Relaxed structures: CoNi3Ge4

One point defect at a time was put into CoNi3Ge4: Co vacancy; Ni vacancy (site 1 of 3); Ge vacancy (site 3 of 4). The perfect cell has 32 atoms. Its lattice was held, and the atoms relaxed.

CoNi3Ge4 (Pm), relaxed in r2SCAN:
{"group": "Pm", "cell": {"a": 5.292, "b": 3.395, "c": 5.857, "beta": 90.08}, "sites": [["Co", "1a", 0.9987, 0, 0.0012], ["Ge", "1a", 0.1819, 0, 0.6161], ["Ge", "1a", 0.6875, 0, 0.2751], ["Ge", "1b", 0.2972, 0.5, 0.1083], ["Ge", "1b", 0.8084, 0.5, 0.7801], ["Ni", "1a", 0.5006, 0, 0.8881], ["Ni", "1b", 0.4909, 0.5, 0.5007], ["Ni", "1b", 0.9903, 0.5, 0.3878]]}

CoNi3Ge4 (Pm), relaxed in PBEsol:
{"group": "Pm", "cell": {"a": 5.326, "b": 3.36, "c": 5.803, "beta": 90.06}, "sites": [["Co", "1a", 0, 0, 0.0041], ["Ge", "1a", 0.1811, 0, 0.6151], ["Ge", "1a", 0.6863, 0, 0.2759], ["Ge", "1b", 0.2983, 0.5, 0.1072], ["Ge", "1b", 0.809, 0.5, 0.7812], ["Ni", "1a", 0.5022, 0, 0.8845], ["Ni", "1b", 0.4896, 0.5, 0.5041], ["Ni", "1b", 0.989, 0.5, 0.3853]]}

A neutral Co vacancy in CoNi3Ge4 (Pm), 32-atom cell, relaxed in r2SCAN:
31
Lattice="-5.2833 0 -5.8583 5.3015 0 -5.8562 5.2924 -6.7895 0.001" pbc="T T T"
Ge 1.554 -1.653 -11.11
Ge 3.64 -3.389 -10.098
Ni 5.25 -5.066 -9.423
Ni -0.043 -1.724 -9.424
Ni 2.642 -5.113 -8.783
Ni 2.589 -1.676 -8.782
Ge 0.998 -3.412 -8.104
Ge 0.942 0 -8.11
Ge 4.305 -5.061 -7.124
Ge -0.988 -1.729 -7.125
Ge 4.272 -1.62 -7.133
Ni 2.658 -3.387 -6.496
Ni -2.613 0 -6.511
Ni 2.644 0 -6.504
Co -0.007 -3.481 -5.857
Co 5.285 -3.308 -5.856
Co 0.006 0 -5.856
Ge 1.545 -5.137 -5.253
Ge 6.861 -5.082 -5.211
Ge 1.569 -1.708 -5.212
Ge -1.652 0 -4.262
Ge 3.743 0 -4.332
Ge 3.631 -3.4 -4.241
Ni 5.243 -5.083 -3.579
Ni -0.049 -1.707 -3.58
Ni 2.58 -5.113 -2.925
Ni 2.633 -1.677 -2.926
Ge 1.003 0 -2.262
Ge 0.989 -3.377 -2.247
Ge 4.263 -5.169 -1.275
Ni 2.649 -3.402 -0.639

A neutral Co vacancy in CoNi3Ge4 (Pm), 32-atom cell, relaxed in PBEsol:
31
Lattice="-5.3182 0 -5.8043 5.3347 0 -5.8007 5.3265 -6.7204 0.0018" pbc="T T T"
Ge 1.56 -1.628 -11.015
Ge 3.645 -3.35 -9.999
Ni 5.277 -5 -9.347
Ni -0.05 -1.72 -9.349
Ni 2.656 -5.071 -8.683
Ni 2.598 -1.654 -8.676
Ge 1.003 -3.384 -8.029
Ge 0.937 0 -8.043
Ge -0.991 -1.71 -7.052
Ge 4.335 -5.01 -7.05
Ge 4.308 -1.601 -7.05
Ni 2.686 -3.355 -6.456
Ni -2.621 0 -6.473
Ni 2.658 0 -6.465
Co -0.002 -3.436 -5.781
Co 5.324 -3.284 -5.779
Co 0.011 0 -5.784
Ge 1.552 -5.093 -5.212
Ge 6.913 -5.029 -5.165
Ge 1.586 -1.691 -5.167
Ge 3.778 0 -4.301
Ge 3.637 -3.371 -4.196
Ge -1.667 0 -4.215
Ni 5.265 -5.026 -3.561
Ni -0.061 -1.694 -3.563
Ni 2.589 -5.067 -2.873
Ni 2.648 -1.65 -2.881
Ge 1.004 0 -2.255
Ge 0.995 -3.337 -2.227
Ge 4.3 -5.119 -1.247
Ni 2.677 -3.365 -0.654

A neutral Ni vacancy (site 1 of 3) in CoNi3Ge4 (Pm), 32-atom cell, relaxed in r2SCAN:
31
Lattice="-5.2833 0 -5.8583 5.3015 0 -5.8562 5.2924 -6.7895 0.001" pbc="T T T"
Ge 1.614 -1.736 -11.088
Ge 3.683 -3.426 -10.102
Ni 5.295 -5.136 -9.426
Ni 0.003 -1.653 -9.427
Ni 2.614 -5.102 -8.803
Ni 2.601 -1.75 -8.795
Ge 0.953 -3.417 -8.111
Ge 1.115 0 -7.983
Ge 4.275 -5.084 -7.159
Ge -1.017 -1.705 -7.16
Ge 4.239 -1.642 -7.109
Ni 2.649 -3.317 -6.508
Ni -2.63 0 -6.5
Co 0.001 -3.396 -5.864
Co 5.293 -3.394 -5.863
Co -5.243 0 -5.856
Co -0.03 0 -5.849
Ge 6.845 -5.173 -5.246
Ge 1.605 -5.054 -5.231
Ge 1.552 -1.616 -5.247
Ge 3.67 0 -4.296
Ge 3.674 -3.363 -4.245
Ge -1.693 0 -4.222
Ni 5.217 -5.114 -3.587
Ni -0.075 -1.676 -3.588
Ni 2.591 -5.04 -2.938
Ni 2.605 -1.687 -2.946
Ge 0.944 -3.373 -2.254
Ge 0.967 0 -2.237
Ge 4.23 -5.148 -1.251
Ni 2.64 -3.472 -0.651

A neutral Ni vacancy (site 1 of 3) in CoNi3Ge4 (Pm), 32-atom cell, relaxed in PBEsol:
31
Lattice="-5.3182 0 -5.8043 5.3347 0 -5.8007 5.3265 -6.7204 0.0018" pbc="T T T"
Ge 1.629 -1.717 -10.991
Ge 3.71 -3.401 -10.004
Ni 5.328 -5.108 -9.346
Ni 0.002 -1.613 -9.348
Ni 2.619 -5.04 -8.696
Ni 2.611 -1.749 -8.7
Ge 0.943 -3.385 -8.045
Ge 1.142 0 -7.892
Ge 4.308 -5.032 -7.085
Ge -1.019 -1.689 -7.086
Ge 4.256 -1.613 -7.035
Ni 2.671 -3.294 -6.474
Ni -2.64 0 -6.46
Co 0.008 -3.37 -5.796
Co 5.335 -3.35 -5.794
Co -5.271 0 -5.785
Co -0.032 0 -5.778
Ge 6.899 -5.118 -5.21
Ge 1.621 -5.004 -5.189
Ge 1.573 -1.602 -5.211
Ge 3.702 -3.32 -4.202
Ge -1.716 0 -4.176
Ge 3.676 0 -4.247
Ni 5.244 -5.069 -3.572
Ni -0.083 -1.651 -3.574
Ni 2.603 -4.972 -2.897
Ni 2.611 -1.68 -2.893
Ge 0.934 -3.335 -2.242
Ge 0.974 0 -2.225
Ge 4.248 -5.107 -1.232
Ni 2.663 -3.427 -0.671

A neutral Ge vacancy (site 3 of 4) in CoNi3Ge4 (Pm), 32-atom cell, relaxed in r2SCAN:
31
Lattice="-5.2833 0 -5.8583 5.3015 0 -5.8562 5.2924 -6.7895 0.001" pbc="T T T"
Ge 1.524 -1.688 -11.083
Ge 3.654 -3.395 -10.131
Ni 5.233 -5.092 -9.463
Ni -0.045 -1.717 -9.414
Ni 2.59 -5.092 -8.812
Ni 2.606 -1.714 -8.773
Ge 6.279 -6.786 -8.114
Ge 0.911 -3.472 -8.059
Ge 4.244 -5.092 -7.19
Ge -0.981 -1.727 -7.116
Ge 4.312 -1.667 -7.115
Ni 2.663 -3.36 -6.486
Ni 2.651 -0.08 -6.492
Ni -2.629 -0.035 -6.487
Co 5.287 -6.728 -5.877
Co 5.287 -3.456 -5.877
Co 0.045 -6.727 -5.846
Co 0.045 -3.457 -5.846
Ge 6.964 -5.092 -5.307
Ge 1.605 -5.092 -5.207
Ge 1.515 -1.707 -5.225
Ge 3.645 0.001 -4.274
Ge 3.673 -6.757 -4.212
Ge 3.673 -3.427 -4.212
Ni 5.322 -5.092 -3.664
Ni -0.054 -1.678 -3.556
Ni 2.606 -5.092 -2.943
Ni 2.597 -1.681 -2.916
Ge 0.978 -3.398 -2.258
Ge 6.194 -6.712 -2.2
Ni 2.642 -3.315 -0.635

A neutral Ge vacancy (site 3 of 4) in CoNi3Ge4 (Pm), 32-atom cell, relaxed in PBEsol:
31
Lattice="-5.3182 0 -5.8043 5.3347 0 -5.8007 5.3265 -6.7204 0.0018" pbc="T T T"
Ge 1.535 -1.677 -10.997
Ge 3.67 -3.359 -10.037
Ni 5.258 -5.04 -9.39
Ni -0.052 -1.697 -9.347
Ni 2.59 -5.04 -8.714
Ni 2.615 -1.707 -8.672
Ge 6.316 -6.716 -8.047
Ge 0.909 -3.433 -7.988
Ge 4.269 -5.04 -7.129
Ge -0.982 -1.706 -7.034
Ge 4.344 -1.655 -7.032
Ni 2.684 -0.064 -6.463
Ni 2.683 -3.327 -6.447
Ni -2.644 -0.034 -6.449
Co 0.043 -6.631 -5.783
Co 5.324 -6.64 -5.799
Co 0.043 -3.45 -5.783
Co 5.324 -3.44 -5.799
Ge 7.01 -5.04 -5.255
Ge 1.526 -1.683 -5.195
Ge 1.639 -5.04 -5.141
Ge 3.684 -6.693 -4.16
Ge 3.684 -3.388 -4.161
Ge 3.662 -0.001 -4.235
Ni 5.346 -5.04 -3.633
Ni -0.06 -1.663 -3.544
Ni 2.643 -5.04 -2.854
Ni 2.607 -1.653 -2.87
Ge 6.228 -6.647 -2.184
Ge 0.981 -3.365 -2.246
Ni 2.676 -3.296 -0.661
